Relaxed structures: amorphous Si24Ge17Se59

A learned potential made each cell by melting and quenching, and DFT then relaxed it at 0 K.

A cell of the glass, with its volume free (17 Ge, 59 Se and 24 Si atoms), relaxed in r2SCAN+rVV10:
100
Lattice="14.2687 0 0 0 14.2687 0 0 0 14.2687" pbc="T T T"
Se 11.284 3.794 0.105
Se 3.137 6.105 0.184
Se 2.093 12.25 0.297
Se 5.028 0.253 0.377
Si 5.352 5.538 0.367
Se 8.199 2.056 0.57
Si 2.931 4.018 1.065
Se 5.399 10.775 1.111
Se 6.736 7.161 1.164
Se 11.897 10.262 1.312
Ge 0.885 9.455 1.628
Se 5.104 3.712 1.74
Ge 13.415 13.635 1.682
Se 11.244 0.409 2.189
Si 14.257 2.516 2.211
Se 10.072 7.222 2.283
Se 13.992 7.34 2.255
Ge 11.838 2.795 2.463
Si 12.037 8.373 2.627
Ge 13.597 11.337 2.674
Se 1.405 4.192 2.787
Se 0.664 0.546 3.11
Si 4.218 10.752 3.079
Se 7.014 13.485 3.135
Se 9.024 10.62 3.234
Se 2.832 8.924 3.31
Se 3.202 12.695 3.655
Si 9.62 8.551 4.116
Ge 10.227 3.646 4.276
Si 7.393 11.631 4.424
Se 5.703 10.051 4.668
Se 12.38 12.07 4.689
Se 11.733 8.769 4.884
Se 9.739 1.153 5.049
Si 7.536 0.254 5.087
Se 13.084 5.563 5.208
Se 6.334 2.18 5.376
Se 8.077 7.592 5.482
Ge 12.898 0.329 5.699
Ge 12.425 3.243 5.69
Ge 2.319 11.725 5.7
Ge 3.052 9.226 5.964
Se 2.648 1.499 6.128
Ge 14.259 12.561 6.175
Se 2.264 4.911 6.389
Se 7.774 12.685 6.434
Si 0.32 5.965 6.798
Se 0.593 8.278 6.848
Si 4.719 1.857 7
Ge 2.976 13.648 7.227
Si 10.167 1.333 7.377
Si 8.834 8.23 7.57
Se 10.115 10.057 7.759
Se 11.619 13.972 7.785
Se 11.034 3.37 7.856
Se 13.549 11.13 8.037
Se 5.147 3.869 8.119
Se 5.066 14.242 8.222
Se 10.258 6.595 8.285
Se 8.091 1.348 8.377
Si 3.086 4.823 8.512
Ge 8.767 4.356 8.652
Se 6.849 8.362 8.725
Se 13.66 5.847 8.941
Se 2.908 10.387 8.957
Se 1.507 13.896 9.13
Ge 1.491 8.329 9.201
Ge 11.554 8.583 9.25
Si 1.073 11.709 9.262
Se 3.438 6.851 9.493
Se 2.064 3.282 9.864
Se 7.54 11.738 10.217
Si 0.124 4.283 10.439
Si 8.597 1.511 10.628
Si 7.653 9.469 10.582
Se 12.943 2.59 10.948
Se 9.247 3.629 11.016
Ge 9.895 8.854 11.137
Se 10.236 14.234 11.05
Ge 0.02 8.806 11.397
Se 0.245 11.454 11.428
Se 6.577 0.926 11.539
Si 9.089 12.363 11.771
Se 4.262 11.914 11.899
Se 10.753 10.887 12.169
Se 6.296 8.979 12.346
Se 14.222 5.497 12.398
Se 6.365 5.154 12.626
Si 2.257 11.079 12.598
Se 2.18 8.832 12.685
Se 9.609 7.116 12.786
Si 13.167 3.551 13.023
Si 7.369 7.14 13.202
Se 13.695 0.118 13.656
Si 7.132 0.424 13.713
Se 2.48 2.407 13.764
Se 8.333 12.74 13.913
Ge 10.444 1.22 14.052
Si 0.276 2.156 14.216
Si 4.342 12.414 14.151

A cell of the glass, with its volume free (17 Ge, 59 Se and 24 Si atoms), relaxed in r2SCAN+rVV10:
100
Lattice="14.3973 0 0 0 14.3973 0 0 0 14.3973" pbc="T T T"
Se 1.593 7.504 0.305
Si 5.729 11.287 0.419
Se 1.557 3.579 0.496
Se 9.706 6.352 0.535
Se 4.874 13.416 0.46
Se 8.764 2.346 0.644
Ge 11.389 13.073 0.855
Ge 13.826 11.451 1.052
Si 13.91 7.911 1.311
Si 8.483 11.092 1.33
Se 12.225 0.924 1.481
Si 1.356 5.65 1.528
Se 10.227 9.792 1.74
Se 9.006 13.264 1.944
Se 4.818 2.145 2.022
Si 2.797 3.103 2.346
Se 6.521 10.498 2.376
Se 13.774 5.943 2.553
Se 13.898 9.679 2.724
Se 3.32 5.313 2.77
Se 7.116 5.029 3.066
Se 3.832 8.494 3.519
Se 2.849 11.858 3.57
Se 1.508 1.928 3.791
Ge 11.023 2.995 4.049
Se 8.757 1.802 4.121
Si 5.176 1.808 4.286
Se 10.568 5.511 4.325
Se 6.057 14.078 4.287
Si 7.055 3.283 4.589
Si 8.354 5.865 4.823
Ge 4.405 6.521 4.882
Si 3.381 10.129 4.979
Si 4.284 12.845 5.054
Se 11.271 14.177 5.219
Si 3.068 1.702 5.501
Se 8.328 8.027 5.459
Se 2.22 6.277 6.146
Se 5.168 11.045 6.119
Ge 8.963 0.034 6.219
Se 10.595 10.784 6.261
Se 7.493 4.512 6.474
Se 1.66 9.801 6.462
Se 3.064 14.061 6.52
Ge 10.886 3.07 6.56
Si 11.596 12.74 6.921
Ge 10.999 5.499 7.023
Se 13.414 5.712 7.07
Se 13.843 12.554 7.201
Se 2.27 2.827 7.283
Ge 9.645 7.565 7.509
Ge 3.78 4.772 7.58
Si 2.517 8.026 7.621
Se 12.856 2.132 7.769
Se 9.213 1.996 7.897
Si 10.545 9.711 8.278
Se 4.633 7.982 8.434
Si 13.218 4.231 8.786
Se 10.455 13.272 8.791
Se 5.533 0.936 8.99
Se 8.142 6.766 9.078
Si 13.677 11.536 9.241
Se 12.64 9.502 9.259
Se 1.132 7.548 9.382
Ge 11.064 1.239 9.518
Ge 2.226 5.386 9.561
Se 11.147 4.614 9.695
Se 1.821 0.411 9.82
Se 6.05 4.429 9.931
Se 9.097 10.319 9.891
Se 1.405 11.067 9.995
Se 0.414 3.993 10.364
Si 3.969 0.249 10.527
Si 5.999 2.304 10.756
Se 13.143 13.165 10.813
Ge 3.821 8.302 10.865
Ge 8.906 8.115 11.047
Si 1.008 13.055 11.033
Se 4.597 12.503 11.092
Ge 11.107 6.64 11.189
Se 8.113 1.85 11.494
Si 5.498 5.574 11.829
Se 3.182 5.849 11.81
Se 6.094 7.717 11.997
Se 4.329 1.771 12.209
Se 13.259 6.754 12.343
Ge 10.054 5.139 12.952
Se 10.482 14.149 13.05
Si 8.216 3.542 13.095
Se 11.848 3.435 13.201
Si 3.677 12.413 13.179
Se 13.54 10.329 13.337
Se 1.583 13.282 13.259
Se 7.68 11.235 13.54
Se 6.133 4.367 13.69
Se 3.954 10.23 13.839
Si 12.53 8.313 13.873
Ge 10.086 8.606 13.905
Ge 8.068 14.174 14.047
Si 10.895 1.72 14.259

A cell of the glass, with its volume free (17 Ge, 59 Se and 24 Si atoms), relaxed in r2SCAN+rVV10:
100
Lattice="14.1363 0 0 0 14.1363 0 0 0 14.1363" pbc="T T T"
Si 1.714 10.04 0.158
Se 9.348 6.771 0.331
Se 9.239 13.555 0.638
Se 4.273 6.88 0.776
Se 5.176 10.422 1.006
Se 11.597 2.564 1.352
Se 11.292 9.686 1.396
Ge 0.688 7.534 1.507
Si 13.739 1.696 1.789
Si 2.42 3.868 1.979
Si 10.209 0.901 2.124
Ge 7.796 7.823 2.116
Se 3.924 0.209 2.325
Ge 4.494 2.579 2.301
Se 7.052 5.378 2.297
Se 0.882 9.873 2.26
Ge 9.533 5.217 2.521
Ge 2.655 6.245 2.496
Se 12.873 6.456 2.592
Se 13.612 13.727 2.716
Si 11.625 8.281 3.123
Se 0.602 3.188 3.221
Se 8.307 1.424 3.295
Si 11.536 13.933 3.648
Se 9.631 7.412 3.964
Se 10.521 11.946 3.991
Ge 5.963 3.796 4.106
Se 6.491 12.183 4.255
Si 4.643 13.563 4.353
Se 4.014 5.529 4.551
Se 12.825 8.978 4.935
Se 2.741 12.404 4.89
Se 2.781 8.778 5.035
Se 6.508 8.509 5.141
Se 11.5 1.232 5.432
Si 9.23 1.632 5.421
Se 4.822 1.376 5.503
Se 8.848 3.923 5.557
Si 4.53 7.474 5.682
Ge 11.927 11.022 5.681
Si 5.898 10.646 5.862
Se 12.139 5.429 6.095
Si 3.569 10.657 6.084
Se 13.807 12.25 6.47
Se 8.29 0.25 6.916
Se 1.212 6.429 6.989
Se 0.074 2.796 7.111
Si 10.33 4.581 7.159
Ge 6.305 1.668 7.493
Si 13.737 4.962 7.661
Se 10.729 10.995 7.728
Se 4.812 6.964 7.9
Se 6.899 10.932 7.885
Se 2.33 0.168 8.094
Se 3.663 3.594 8.051
Si 2.922 5.735 8.336
Se 3.002 10.544 8.276
Si 12.686 11.95 8.446
Si 1.822 2.324 8.506
Se 9.244 6.105 8.474
Se 10.679 2.842 8.593
Ge 4.653 0.051 8.956
Ge 4.945 11.683 9.109
Se 12.645 14.048 9.346
Si 9.267 4.196 9.72
Se 13.937 10.531 9.741
Se 12.996 5.538 9.771
Se 7.241 3.203 10.146
Se 2.491 6.108 10.539
Se 9.707 12.232 10.469
Se 0.985 2.508 10.633
Si 0.697 4.741 10.871
Se 3.624 0.295 11.168
Si 11.413 13.482 11.174
Se 7.5 9.717 11.429
Ge 5.282 10.783 11.466
Se 7.176 13.841 11.643
Se 4.034 8.787 11.776
Se 11.039 9.118 11.759
Si 12.954 10.435 11.783
Se 10.777 1.454 11.898
Se 9.899 4.757 11.864
Ge 8.389 7.397 12.038
Si 7.645 4.328 12.074
Se 6.309 6.11 12.216
Ge 9.413 10.955 12.603
Se 3.846 3.589 12.704
Se 0.238 8.967 12.828
Ge 5.213 0.18 12.926
Se 12.57 12.417 12.878
Ge 8.749 0.836 12.966
Se 0.341 5.023 13.112
Ge 4.541 12.025 13.498
Se 2.134 12.117 13.455
Si 1.859 3.463 13.911
Se 0.837 1.371 14.011
Se 7.553 2.882 13.951
Ge 11.744 7.768 13.988
Si 5.157 2.324 14.119
Si 3.766 8.938 14.077

A cell of the glass, with its volume free (17 Ge, 59 Se and 24 Si atoms), relaxed in r2SCAN+rVV10:
100
Lattice="14.2263 0 0 0 14.2263 0 0 0 14.2263" pbc="T T T"
Ge 3.448 2.214 0.144
Se 2.013 7.602 0.124
Se 0.784 11.28 0.293
Se 5.944 4.926 0.358
Se 12.798 8.264 0.368
Ge 7.764 1.291 0.607
Se 2.21 0.262 0.662
Ge 5.781 11.368 0.78
Se 10.574 3.468 1.399
Se 13.976 4.745 1.513
Si 0.292 6.891 1.49
Se 10.629 14.193 1.454
Ge 6.858 7.581 1.632
Se 9.54 10.433 2.046
Se 3.852 11.453 2.291
Se 3.1 3.54 2.387
Si 5.074 4.85 2.41
Ge 7.156 10.014 2.368
Si 3.408 13.644 2.446
Se 5.428 0.486 2.615
Si 10.91 1.756 2.888
Se 4.573 7.042 2.888
Se 8.285 6.33 3.252
Se 13.087 1.715 3.541
Se 0.323 7.583 3.592
Ge 10.913 7.031 3.664
Si 4.553 2.25 3.771
Ge 13.13 5.496 3.782
Se 6.186 3.795 4.095
Si 9.305 11.046 4.235
Se 2.062 13.919 4.291
Se 7.08 11.379 4.389
Se 9.307 1.889 4.497
Se 13.764 10.913 4.885
Se 10.558 12.782 5.063
Ge 7.574 7.735 5.206
Ge 5.057 7.119 5.405
Si 3.451 1.071 5.468
Se 4.119 9.373 5.526
Se 10.188 9.408 5.647
Si 12.835 2.61 5.656
Ge 10.522 5.615 5.722
Si 10.596 3.202 5.898
Si 11.773 11.066 5.949
Ge 14.113 4.692 6.048
Se 3.065 5.754 5.992
Se 4.944 13.978 6.586
Se 2.024 2.368 6.661
Se 12.986 0.632 6.894
Se 8.374 6.071 6.912
Si 0.17 10.39 7.026
Se 12.312 6.036 7.224
Se 0.852 8.23 7.31
Si 3.464 4.022 7.39
Si 2.869 9.337 7.405
Se 5.638 3.297 7.6
Se 2.059 11.485 7.661
Se 10.058 2.756 8.086
Se 12.469 10.996 8.125
Se 7.488 9.634 8.274
Si 5.237 1.155 8.359
Ge 9.252 7.839 8.552
Si 11.992 1.629 8.663
Se 3.872 8.425 9.261
Se 7.156 0.516 9.396
Se 2.735 4.772 9.457
Se 4.846 11.782 9.609
Se 3.352 0.941 9.657
Se 13.601 2.86 9.661
Si 5.781 9.698 9.738
Se 11.054 0.031 10.014
Ge 5.666 5.849 10.161
Se 8.321 6.255 10.369
Si 6.189 13.196 10.802
Ge 3.524 2.998 10.853
Ge 11.954 3.813 11.232
Se 11.184 8.429 11.292
Se 0.481 13.492 11.264
Se 5.823 3.373 11.397
Se 0.313 9.687 11.466
Si 12.536 14.092 11.704
Se 13.603 5.54 12.014
Si 5.933 8.973 12.006
Se 7.878 12.322 12.008
Si 9.255 7.448 12.056
Se 4.894 6.968 12.168
Se 4.809 14.009 12.439
Si 14.021 11.696 12.487
Se 9.022 1.686 12.698
Se 2.047 3.196 12.692
Si 12.028 6.918 12.785
Se 11.812 12.219 12.795
Se 7.995 9.04 13.05
Se 12.725 1.779 13.069
Se 4.522 10.17 13.34
Se 10.108 6.026 13.639
Si 0.555 9.188 13.67
Ge 5.858 2.628 13.79
Ge 6.687 13.398 13.856
Si 10.685 1.719 14.173

A cell of the glass, with its volume free (17 Ge, 59 Se and 24 Si atoms), relaxed in r2SCAN+rVV10:
100
Lattice="14.1431 0 0 0 14.1431 0 0 0 14.1431" pbc="T T T"
Se 0.443 5.715 0.064
Ge 12.58 8.904 0.127
Ge 4.01 4.964 0.33
Se 5.319 2.826 0.353
Si 8.383 13.418 0.617
Si 10.591 11.385 0.741
Se 13.824 1.933 0.876
Ge 1.58 3.52 0.977
Ge 12.427 6.569 1.158
Ge 10.778 1.37 1.293
Se 8.316 1.302 1.605
Si 6.399 8.101 1.65
Se 2.519 7.89 1.697
Se 12.538 10.759 1.748
Se 8.724 7.925 1.794
Se 10.893 4.055 2.014
Se 2.443 11.384 2.022
Se 8.826 11.732 2.146
Ge 8.162 5.395 2.276
Se 5.611 6.106 2.336
Se 4.853 0.316 2.866
Si 3.481 9.576 2.942
Se 5.762 9.849 2.973
Si 3.182 13.014 3.423
Se 1.417 0.347 3.526
Se 13.595 7.168 3.715
Si 1.8 7.317 3.791
Se 11.9 13.826 4.243
Se 13.401 3.07 4.448
Se 2.46 5.341 4.666
Se 10.512 10.202 4.927
Si 14.08 13.546 4.948
Se 2.692 9.015 5.016
Se 6.671 4.04 5.143
Si 13.247 5.321 5.092
Si 5.323 14.089 5.079
Se 7.614 0.179 5.165
Se 14.066 11.324 5.413
Se 4.046 12.19 5.37
Si 11.844 11.916 5.541
Ge 10.627 2.961 5.737
Se 10.985 5.606 5.66
Se 7.444 7.386 5.939
Si 6.921 2.043 6.281
Si 0.993 5.529 6.473
Si 13.98 2.479 6.64
Se 4.815 1.37 6.821
Se 0.25 0.294 7.049
Si 6.682 5.49 6.96
Si 9.753 10.611 7.061
Se 7.481 10.821 7.229
Se 1.582 3.593 7.535
Se 11.014 12.413 7.624
Se 8.693 2.407 7.739
Se 4.524 5.878 7.676
Se 0.995 7.406 7.689
Si 7.843 8.639 7.805
Se 12.055 2.863 7.901
Ge 11.746 5.403 8.085
Se 10.064 8.726 8.324
Se 3.89 9.542 8.43
Si 7.98 4.433 8.663
Se 3.709 12.836 8.659
Si 4.641 7.558 9.281
Ge 13.315 7.064 9.39
Se 0.401 10.906 9.382
Se 9.847 5.409 9.569
Si 2.719 11.124 9.705
Se 7.579 13.871 9.716
Se 6.874 7.975 9.775
Se 6.597 3.917 10.327
Se 0.057 4.977 10.408
Se 1.545 0.512 10.538
Ge 5.622 12.662 10.462
Ge 13.258 0.383 11.032
Se 11.329 10.66 11.089
Se 4.88 1.103 11.16
Se 3.582 6.999 11.189
Si 13.566 10.785 11.479
Ge 7.634 5.813 11.647
Ge 7.304 0.848 11.926
Se 3.075 11.264 11.974
Si 1.935 13.256 12.247
Si 13.36 4.742 12.489
Se 2.354 3.46 12.666
Ge 5.359 6.313 12.682
Se 0.256 9.08 12.693
Ge 13.146 2.327 12.798
Se 11.358 5.949 12.832
Se 13.861 12.733 12.832
Se 10.635 2.327 12.899
Si 3.877 1.805 13.091
Ge 10.48 9.715 13.18
Ge 8.614 7.908 13.306
Se 6.694 12.902 13.426
Se 6.043 8.645 13.583
Se 10.477 13.328 13.665
Si 10.272 4.255 14.027
Se 8.041 4.585 13.979
Se 2.876 0.015 14.122

A cell of the glass, with its volume free (17 Ge, 59 Se and 24 Si atoms), relaxed in r2SCAN+rVV10:
100
Lattice="14.3514 0 0 0 14.3514 0 0 0 14.3514" pbc="T T T"
Ge 2.986 10.396 0.009
Se 11.599 5.716 0.206
Si 7.211 6.011 0.375
Si 1.11 2.929 0.647
Si 3.953 4.771 0.626
Se 13.694 11.072 0.694
Se 1.901 0.851 0.799
Se 0.341 7.316 0.751
Se 10.141 1.316 0.977
Se 8.654 7.501 1.127
Se 6.644 12.792 1.144
Ge 13.897 0.173 1.418
Se 13.252 2.809 1.395
Ge 3.266 8.497 1.618
Ge 9.626 3.587 1.825
Se 2.987 12.045 1.817
Si 13.811 9.11 1.893
Se 5.729 5.336 2.012
Se 2.276 4.305 2.107
Se 5.682 9.275 2.088
Si 5.109 11.49 2.31
Se 11.653 8.6 2.45
Se 5.486 1.634 2.889
Si 6.459 13.964 3.163
Ge 7.771 2.441 3.282
Se 9.069 10.913 3.535
Se 0.753 8.855 3.767
Se 8.497 0.148 4.007
Si 11.209 10.23 3.975
Se 12.672 11.971 4.056
Se 5.564 12.263 4.405
Se 11.163 1.929 4.731
Se 0.332 5.138 4.813
Se 7.854 7.588 4.847
Se 0.269 0.973 4.952
Se 11.084 5.721 4.967
Ge 0.074 10.68 5.084
Se 2.05 11.947 5.306
Se 7.819 3.741 5.375
Si 8.719 9.616 5.395
Se 3.945 4.825 5.461
Se 4.282 8.609 5.457
Se 3.738 0.555 5.83
Si 9.571 2.582 6.248
Si 12.886 5.256 6.231
Se 10.871 9.497 6.16
Si 12.74 1.243 6.335
Si 1.882 4.83 6.435
Si 6.341 8.342 6.387
Si 4.023 6.73 6.725
Ge 8.213 0.634 6.81
Si 1.658 0.859 6.769
Se 9.6 12.99 7.009
Ge 10.461 6.786 7.094
Se 7.327 10.287 7.057
Ge 5.637 0.707 7.398
Se 14.121 10.162 7.43
Ge 12.537 13.343 7.41
Si 12.706 3.277 7.467
Si 1.56 11.608 7.505
Se 2.036 6.682 7.803
Ge 1.66 2.943 7.893
Se 12.795 6.757 7.92
Se 5.902 6.841 8.04
Se 10.479 3.476 8.169
Se 0.818 13.685 8.36
Se 5.6 2.797 8.546
Se 3.134 10.703 8.795
Se 5.244 13.245 8.893
Se 14.087 3.247 9.304
Si 9.816 13.454 9.277
Si 3.502 2.83 9.416
Se 8.487 1.019 9.461
Se 11.93 13.843 9.798
Ge 1.278 9.647 10.119
Ge 6.994 13.715 10.43
Se 3.571 4.772 10.597
Se 8.657 11.995 10.582
Se 2.891 1.291 11.013
Se 9.754 6.335 11.464
Se 0.844 11.665 11.489
Se 13.205 7.447 11.552
Se 2.458 7.616 11.984
Se 11.299 2.972 12.105
Si 2.999 3.243 12.182
Se 6.521 0.328 12.452
Si 0.419 8.176 12.941
Se 4.772 11.097 12.879
Se 1.003 3.995 12.976
Si 10.282 4.826 13.002
Se 6.054 7.209 13.083
Ge 11.159 7.776 13.062
Se 13.024 0.025 13.377
Si 0.793 10.428 13.364
Se 4.634 2.985 13.747
Ge 4.688 13.466 13.676
Si 11.898 1.826 13.993
Se 8.203 4.026 13.986
Ge 3.767 7.015 14.034
Ge 7.188 9.253 14.33
